Relaxed structures: Ba2Sr2Sb2O

In Ba2Sr2Sb2O, every Sr atom was replaced by Mg, Cd or Pb. Each began in the structure of Ba2Sr2Sb2O, and the atoms and the lattice relaxed within its symmetry.

Ba2Sr2Sb2O (I4/mmm), relaxed in r2SCAN (VASP):
{"group": "I4/mmm", "cell": {"a": 5.089, "c": 18.006}, "sites": [["Ba", "4e", 0, 0, 0.1672], ["O", "2a", 0, 0, 0], ["Sb", "4e", 0, 0, 0.3676], ["Sr", "4c", 0, 0.5, 0]]}

Ba2Sr2Sb2O (I4/mmm), relaxed in PBEsol (VASP):
{"group": "I4/mmm", "cell": {"a": 5.028, "c": 17.759}, "sites": [["Ba", "4e", 0, 0, 0.167], ["O", "2a", 0, 0, 0], ["Sb", "4e", 0, 0, 0.3672], ["Sr", "4c", 0, 0.5, 0]]}

Ba2Sr2Sb2O (I4/mmm), relaxed in N12 (VASP):
{"group": "I4/mmm", "cell": {"a": 5.031, "c": 17.837}, "sites": [["Ba", "4e", 0, 0, 0.165], ["O", "2a", 0, 0, 0], ["Sb", "4e", 0, 0, 0.3666], ["Sr", "4c", 0, 0.5, 0]]}

Ba2Mg2Sb2O (I4/mmm), unstable to distortion according to a learned potential, relaxed in PBEsol (VASP):
{"group": "I4/mmm", "cell": {"a": 4.658, "c": 17.054}, "sites": [["Ba", "4e", 0, 0, 0.1584], ["Mg", "4c", 0, 0.5, 0], ["O", "2a", 0, 0, 0], ["Sb", "4e", 0, 0, 0.3831]]}

Ba2Mg2Sb2O (I4/mmm), unstable to distortion according to a learned potential, relaxed in N12 (VASP):
{"group": "I4/mmm", "cell": {"a": 4.654, "c": 17.124}, "sites": [["Ba", "4e", 0, 0, 0.1553], ["Mg", "4c", 0, 0.5, 0], ["O", "2a", 0, 0, 0], ["Sb", "4e", 0, 0, 0.3843]]}

Ba2Cd2Sb2O (I4/mmm), relaxed in PBEsol (VASP):
{"group": "I4/mmm", "cell": {"a": 4.863, "c": 16.649}, "sites": [["Ba", "4e", 0, 0, 0.1528], ["Cd", "4c", 0, 0.5, 0], ["O", "2a", 0, 0, 0], ["Sb", "4e", 0, 0, 0.3817]]}

Ba2Cd2Sb2O (I4/mmm), relaxed in N12 (VASP):
{"group": "I4/mmm", "cell": {"a": 4.865, "c": 16.792}, "sites": [["Ba", "4e", 0, 0, 0.1505], ["Cd", "4c", 0, 0.5, 0], ["O", "2a", 0, 0, 0], ["Sb", "4e", 0, 0, 0.3821]]}

Ba2Pb2Sb2O (I4/mmm), unstable to distortion according to a learned potential, relaxed in PBEsol (VASP):
{"group": "I4/mmm", "cell": {"a": 5.048, "c": 17.048}, "sites": [["Ba", "4e", 0, 0, 0.1576], ["O", "2a", 0, 0, 0], ["Pb", "4c", 0, 0.5, 0], ["Sb", "4e", 0, 0, 0.3672]]}

Ba2Pb2Sb2O (I4/mmm), unstable to distortion according to a learned potential, relaxed in N12 (VASP):
{"group": "I4/mmm", "cell": {"a": 5.056, "c": 17.165}, "sites": [["Ba", "4e", 0, 0, 0.1558], ["O", "2a", 0, 0, 0], ["Pb", "4c", 0, 0.5, 0], ["Sb", "4e", 0, 0, 0.3666]]}

Ba2Cd2Sb2O (I4/mmm), held on the lattice of Ba2Sr2Sb2O, relaxed in r2SCAN (VASP):
{"group": "I4/mmm", "cell": {"a": 5.089, "c": 18.005}, "sites": [["Ba", "4e", 0, 0, 0.1417], ["Cd", "4c", 0, 0.5, 0], ["O", "2a", 0, 0, 0], ["Sb", "4e", 0, 0, 0.3882]]}

Ba2Cd2Sb2O (I4/mmm), held on the lattice of Ba2Sr2Sb2O, relaxed in PBEsol (VASP):
{"group": "I4/mmm", "cell": {"a": 5.029, "c": 17.758}, "sites": [["Ba", "4e", 0, 0, 0.1416], ["Cd", "4c", 0, 0.5, 0], ["O", "2a", 0, 0, 0], ["Sb", "4e", 0, 0, 0.3891]]}

Ba2Cd2Sb2O (I4/mmm), held on the lattice of Ba2Sr2Sb2O, relaxed in N12 (VASP):
{"group": "I4/mmm", "cell": {"a": 5.032, "c": 17.835}, "sites": [["Ba", "4e", 0, 0, 0.1396], ["Cd", "4c", 0, 0.5, 0], ["O", "2a", 0, 0, 0], ["Sb", "4e", 0, 0, 0.3892]]}
